Relaxed structures from a DFT study of the antiphase boundary on (0 0 1) with displacement vector 1/2[1 0 0] in fluorite PtAl2

They can include metastable forms and reference structures, such as a clean host or a free molecule. Learned potentials proposed many of the starting structures, and made any amorphous part.

The faulted cell (26 Al and 13 Pt atoms), relaxed in r2SCAN:
39
Lattice="4.1758 0 0.0011 0 4.1758 0.001 2.0984 -2.0789 38.4659" pbc="T T T"
Pt 2.088 2.088 0
Al 2.088 -0.001 1.477
Al 4.176 2.088 1.477
Pt 4.177 0 2.945
Al 2.09 -0.001 4.435
Al 4.182 2.087 4.436
Pt 2.095 2.086 5.899
Al 2.099 -0.001 7.385
Al 4.184 2.09 7.387
Pt 4.189 0.003 8.875
Al 2.099 0.002 10.356
Al 4.186 2.091 10.357
Pt 4.185 0.004 11.839
Al 2.098 0.006 13.327
Al 4.19 2.092 13.325
Pt 2.102 2.094 14.816
Al 2.1 0.006 16.276
Al 4.188 2.095 16.275
Pt 4.186 0.008 17.768
Al 2.098 0.01 19.233
Al 4.187 2.096 19.233
Pt 2.099 2.098 20.698
Al 2.097 0.011 22.191
Al 4.185 2.1 22.19
Pt 4.183 0.012 23.65
Al 2.095 0.014 25.14
Al 4.187 2.1 25.139
Pt 2.1 2.102 26.626
Al 2.099 0.015 28.109
Al 4.185 2.104 28.11
Pt 2.096 2.103 29.591
Al 2.101 0.016 31.079
Al 4.185 2.107 31.081
Pt 4.19 0.02 32.567
Al 2.103 0.019 34.03
Al 4.195 2.107 34.031
Pt 2.108 2.106 35.521
Al 2.109 0.018 36.989
Al 4.197 2.107 36.988
